Relaxed surfaces of FeRhIn6 (Pmn21)

Miller indices refer to the conventional cell with roughly a = 7.2 Å, b = 6.9 Å, c = 6.9 Å. A slab's termination, or an adsorbate's site, needn't be the most stable one. Unless it was free, the lattice is the bulk crystal's, which may come from another functional.

A (111) slab (8 Fe, 48 In and 8 Rh atoms, net moment 0.2 μB), relaxed in r2SCAN with the first 28 atoms held:
64
Lattice="9.8488 0 0 -4.9073 8.759 0 0 0 29.8046" pbc="T T F"
Fe 3.702 6.043 11.509
In 3.672 3.438 11.976
Fe 2.164 1.138 12.281
Rh 5.232 1.155 12.288
In 1.265 5.499 12.279
In 6.125 5.507 12.286
In -1.257 7.633 12.546
Rh -1.221 5.013 13.053
In 0.289 2.661 13.371
In 7.127 2.686 13.378
In 3.656 6.535 14.114
In -3.69 8.511 14.284
In 1.233 8.484 14.343
In 3.646 1.722 14.496
In -2.729 5.536 15.326
In 0.319 5.546 15.309
Fe -1.231 3.27 15.579
In 8.587 0.664 16.045
In 6.181 2.725 16.348
In 1.192 2.734 16.355
Fe 2.172 7.123 16.35
Rh 5.24 7.14 16.357
In 3.659 4.86 16.615
Rh 3.694 2.239 17.123
In 0.297 8.647 17.441
In -2.713 8.672 17.448
In -1.277 3.762 18.183
In 1.225 5.738 18.354
In 2.075 2.403 7.283
In 5.214 2.442 7.316
Fe 3.703 0.22 7.408
In -1.028 6.194 7.533
In -3.684 8.097 7.942
In 1.35 8.261 7.92
In 8.678 1.526 8.182
Fe 7.276 3.883 8.265
Rh 0.129 3.873 8.367
Rh 3.725 7.733 9.035
In 2.166 5.466 9.051
In 5.263 5.433 9.173
In 3.676 0.593 10.02
In 6.258 2.464 10.249
In 1.177 2.475 10.304
In -1.277 4.634 10.464
In -4.56 8.298 11.169
In 2.166 8.279 11.179
In 6.182 5.784 18.432
In 3.645 7.688 18.537
In 5.278 2.773 19.349
In 2.135 2.748 19.367
Fe 3.676 0.524 19.74
In -1.23 6.67 20.265
Rh 0.258 4.354 20.36
Fe 7.127 4.38 20.433
In 1.271 0.017 20.726
In 6.08 0.043 20.727
In 8.6 2.007 20.84
Rh 3.692 8.072 21.07
In 2.163 5.915 21.398
In 5.216 5.904 21.42
In 3.632 1.727 22.166
In 6.099 3.048 22.546
In 1.18 3.083 22.623
In -1.279 4.675 22.863

A (111) slab (8 Fe, 48 In and 8 Rh atoms, net moment 0.9 μB), relaxed in r2SCAN with the first 29 atoms held:
64
Lattice="9.8488 0 0 -4.9073 8.759 0 0 0 29.882" pbc="T T F"
In 1.235 5.299 11.41
In 6.158 5.271 11.469
In 3.663 7.268 11.622
In 5.244 2.333 12.434
In 2.196 2.323 12.452
Fe 3.694 0.057 12.705
In -1.244 6.211 13.171
Rh 0.316 3.928 13.483
Fe 7.097 3.911 13.476
In -3.65 8.272 13.474
In 1.21 8.28 13.481
In 8.584 1.647 13.741
Rh 3.712 7.786 14.248
In 5.222 5.434 14.566
In 2.212 5.459 14.573
In 3.648 0.549 15.309
In 1.224 2.498 15.539
In 6.15 2.526 15.479
In -1.27 4.495 15.691
In -4.597 8.319 16.504
In 2.204 8.309 16.521
Fe 3.702 6.043 16.774
In 3.672 3.438 17.241
Fe 2.164 1.138 17.545
In 1.265 5.499 17.543
Rh 5.232 1.155 17.552
In 6.125 5.507 17.55
In -1.257 7.633 17.81
Rh -1.221 5.013 18.318
In 3.663 6.426 6.96
In -3.76 8.026 7.208
In 1.257 8.117 7.318
In 3.638 0.557 7.696
In -2.722 5.186 8.425
In 0.312 5.174 8.416
Fe -1.219 3.018 8.694
In 8.634 0.306 9.044
In 1.275 2.281 9.108
In 6.138 2.284 9.138
Fe 2.215 6.673 9.388
In 3.691 4.433 9.532
Rh 5.217 6.719 9.476
Rh 3.706 1.814 10.121
In -2.75 8.277 10.527
In 0.351 8.251 10.511
In -1.248 3.371 11.257
In 0.347 2.723 18.704
In 7.084 2.739 18.712
In 3.655 6.421 19.349
In -3.809 8.586 19.502
In 1.372 8.573 19.582
In 3.655 1.674 19.76
In 0.323 5.699 20.664
Fe -1.186 3.36 20.827
In -2.775 5.657 20.79
Rh 5.034 7.234 21.476
Fe 2.388 7.148 21.599
In 8.636 0.829 21.683
In 6.227 2.86 21.894
In 1.263 3.036 21.893
Rh 3.709 2.115 22.285
In 3.848 4.843 22.279
In -2.842 8.737 22.528
In 0.376 8.711 22.579

A (100) slab (8 Fe, 48 In and 8 Rh atoms), relaxed in r2SCAN with the first 24 atoms held:
64
Lattice="9.8488 0 0 -0.0177 9.8488 0 0 0 28.8405" pbc="T T F"
In 1.188 1.237 12.519
In 6.176 1.236 12.529
Fe 8.599 2.179 12.535
In 1.243 6.16 12.529
In 6.103 6.161 12.519
Fe 3.666 7.103 12.535
Rh 3.674 0.323 12.553
Rh 8.59 5.247 12.553
In 0.249 3.664 14.265
In 7.05 3.684 14.264
In 2.116 8.609 14.264
In 5.165 8.588 14.265
In 8.646 0.304 14.408
In 3.71 2.218 14.432
In 3.712 5.229 14.408
In 8.625 7.143 14.432
In 1.22 1.212 16.148
In 6.143 1.276 16.138
In 6.136 6.136 16.148
In 1.21 6.201 16.138
Rh 2.128 3.716 16.172
Fe 5.197 3.712 16.154
Fe 0.263 8.636 16.154
Rh 7.044 8.64 16.172
In 8.452 8.552 6.857
In 6.114 1.191 8.68
In 1.296 1.296 8.718
In 1.252 6.143 8.681
In 6.141 6.233 8.695
Fe 4.985 3.731 8.964
Fe 0.149 8.657 9.025
Rh 2.285 3.729 9.147
Rh 7.201 8.647 9.101
In 8.642 0.483 10.584
In 3.694 5.398 10.607
In 8.658 7.04 10.639
In 3.719 2.153 10.68
In 0.182 3.685 10.71
In 6.983 3.667 10.797
In 2.091 8.601 10.807
In 5.126 8.604 10.756
In 8.672 7.071 17.766
In 8.533 0.331 17.851
In 3.657 2.175 17.886
In 3.742 5.272 17.856
In 0.289 3.613 18.1
In 7.006 3.787 18.122
In 2.125 8.501 18.115
In 5.215 8.665 18.153
Fe 8.438 2.198 19.681
Rh 3.541 0.329 19.802
Rh 8.798 5.334 19.753
Fe 3.839 7.034 19.832
In 0.8 0.769 20.002
In 5.987 1.399 20.099
In 1.559 5.791 20.052
In 6.461 6.513 20.057
In 9.162 7.833 20.924
In 2.997 2.397 21.373
In 4.365 4.872 21.359
In 0.241 3.437 21.465
In 7.161 3.853 21.463
In 2.228 8.397 21.52
In 5.315 8.758 21.589

A (101) slab (12 Fe, 72 In and 12 Rh atoms), relaxed in r2SCAN with the first 32 atoms held:
96
Lattice="10.0568 0 0 0 13.9157 0 0 0 28.1805" pbc="T T F"
In 3.102 2.769 12.187
In 8.13 4.189 12.187
In 3.102 9.727 12.187
In 8.13 11.147 12.187
In 0.193 1.715 12.686
In 5.222 5.243 12.686
In 0.193 8.672 12.686
In 5.222 12.201 12.686
In 7.299 0.635 13.254
In 2.271 6.323 13.254
In 7.299 7.592 13.254
In 2.271 13.281 13.254
Rh 8.605 2.825 14.441
Rh 3.576 4.133 14.441
Rh 8.605 9.782 14.441
Rh 3.576 11.091 14.441
In 5.841 2.767 14.801
In 0.813 4.191 14.801
In 5.841 9.725 14.801
In 0.813 11.149 14.801
In 2.777 1.72 15.235
In 7.806 5.238 15.235
In 2.777 8.678 15.235
In 7.806 12.196 15.235
In 9.826 0.63 15.639
In 4.798 6.328 15.639
In 9.826 7.588 15.639
In 4.798 13.286 15.639
Fe 7.082 0.66 15.994
Fe 2.054 6.298 15.994
Fe 7.082 7.617 15.994
Fe 2.054 13.256 15.994
In 7.297 3.159 7.161
In 2.269 3.798 7.161
In 7.297 10.117 7.161
In 2.269 10.756 7.161
In 4.868 1.396 7.534
In 9.896 5.561 7.534
In 4.868 8.354 7.534
In 9.896 12.519 7.534
In 1.992 0.562 8.167
In 7.02 6.396 8.167
In 1.992 7.519 8.167
In 7.02 13.354 8.167
Rh 3.374 2.776 9.433
Rh 8.402 4.181 9.433
Rh 3.374 9.734 9.433
Rh 8.402 11.139 9.433
In 0.581 2.766 9.775
In 5.61 4.192 9.775
In 0.581 9.724 9.775
In 5.61 11.15 9.775
In 7.621 1.711 10.095
In 2.592 5.246 10.095
In 7.621 8.669 10.095
In 2.592 12.204 10.095
In 4.639 0.628 10.645
In 9.667 6.33 10.645
In 4.639 7.586 10.645
In 9.667 13.288 10.645
Fe 1.898 0.672 10.979
Fe 6.926 6.286 10.979
Fe 1.898 7.63 10.979
Fe 6.926 13.244 10.979
In 8.355 2.795 17.249
In 3.326 4.163 17.249
In 8.355 9.753 17.249
In 3.326 11.121 17.249
In 5.495 1.702 17.774
In 0.466 5.256 17.774
In 5.495 8.66 17.774
In 0.466 12.214 17.774
In 2.487 0.638 18.196
In 7.515 6.32 18.196
In 2.487 7.596 18.196
In 7.515 13.278 18.196
Rh 3.781 2.7 19.508
Rh 8.809 4.258 19.508
Rh 3.781 9.658 19.508
Rh 8.809 11.216 19.508
In 1.063 2.927 20.019
In 6.092 4.031 20.019
In 1.063 9.885 20.019
In 6.092 10.989 20.019
In 8.289 1.796 20.435
In 3.26 5.162 20.435
In 8.289 8.754 20.435
In 3.26 12.12 20.435
In 5.25 0.675 20.8
Fe 2.513 0.791 20.82
Fe 7.541 6.167 20.82
In 0.222 6.283 20.8
In 5.25 7.633 20.8
Fe 2.513 7.749 20.82
Fe 7.541 13.125 20.82
In 0.222 13.241 20.8

A (110) slab (12 Fe, 72 In and 12 Rh atoms), relaxed in r2SCAN with the first 32 atoms held:
96
Lattice="10.04 0 0 -0.0162 13.9408 0 0 0 28.2328" pbc="T T F"
Fe 4.757 4.552 12.186
Rh 9.792 5.863 12.195
Fe 4.749 11.523 12.186
Rh 9.784 12.833 12.195
In 2.055 4.552 12.512
In 2.047 11.522 12.512
In 7.002 5.912 12.551
In 6.994 12.882 12.551
In 4.011 6.942 12.935
In 4.003 13.912 12.935
In 9.001 3.457 12.971
In 8.992 10.427 12.971
In 0.953 1.08 13.421
In 6.026 2.393 13.363
In 0.945 8.051 13.421
In 6.018 9.364 13.363
Fe 8.284 1.065 13.743
Fe 8.276 8.036 13.743
Rh 3.272 2.376 13.759
Rh 3.264 9.347 13.759
In 4.542 4.564 14.906
In 4.534 11.534 14.906
In 9.504 5.877 14.963
In 9.496 12.847 14.963
In 6.632 0.015 15.455
In 1.581 3.5 15.483
In 6.624 6.986 15.455
In 1.573 10.471 15.483
In 3.682 1.063 16.047
In 8.736 2.423 15.974
In 3.674 8.033 16.047
In 8.728 9.393 15.974
In 6.622 4.58 7.32
In 1.638 5.826 7.329
In 6.614 11.55 7.32
In 1.629 12.797 7.329
Fe 9.319 4.445 7.369
Fe 9.311 11.415 7.369
Rh 4.313 5.909 7.498
Rh 4.305 12.88 7.498
In 3.658 3.372 7.628
In 3.65 10.342 7.628
In 8.698 0.056 7.759
In 8.689 7.026 7.759
In 5.817 1.109 8.037
In 5.809 8.08 8.037
In 0.766 2.313 8.057
In 0.758 9.283 8.057
Fe 3.07 0.932 8.596
Fe 3.062 7.902 8.596
Rh 8.072 2.511 8.672
Rh 8.064 9.482 8.672
In 9.349 4.54 9.979
In 4.267 5.899 10.047
In 9.341 11.51 9.979
In 4.258 12.869 10.047
In 1.303 0.056 10.338
In 1.295 7.027 10.338
In 6.293 3.464 10.365
In 6.285 10.434 10.365
In 3.493 2.388 10.896
In 3.485 9.358 10.896
In 8.459 1.097 10.968
In 8.451 8.068 10.968
Fe 9.917 4.54 17.211
Rh 4.941 5.877 17.189
Fe 9.909 11.51 17.211
Rh 4.933 12.847 17.189
In 7.237 4.595 17.584
In 2.19 5.822 17.631
In 7.229 11.566 17.584
In 2.182 12.792 17.631
In 4.241 3.47 18.197
In 4.232 10.44 18.197
In 1.263 2.31 18.301
In 9.242 6.917 18.26
In 1.255 9.28 18.301
In 9.234 13.887 18.26
In 6.244 1.058 18.427
In 6.235 8.028 18.427
Fe 3.508 1.004 18.709
Rh 8.535 2.485 18.731
Fe 3.5 7.975 18.709
Rh 8.527 9.455 18.731
In 0.128 4.561 20.017
In 0.119 11.531 20.017
In 4.943 5.786 20.106
In 4.935 12.756 20.106
In 6.705 3.34 20.621
In 6.696 10.31 20.621
In 1.868 6.854 20.723
In 1.86 13.825 20.723
In 9.644 1.745 21.133
In 9.636 8.715 21.133
In 4.355 1.631 21.345
In 4.347 8.601 21.345
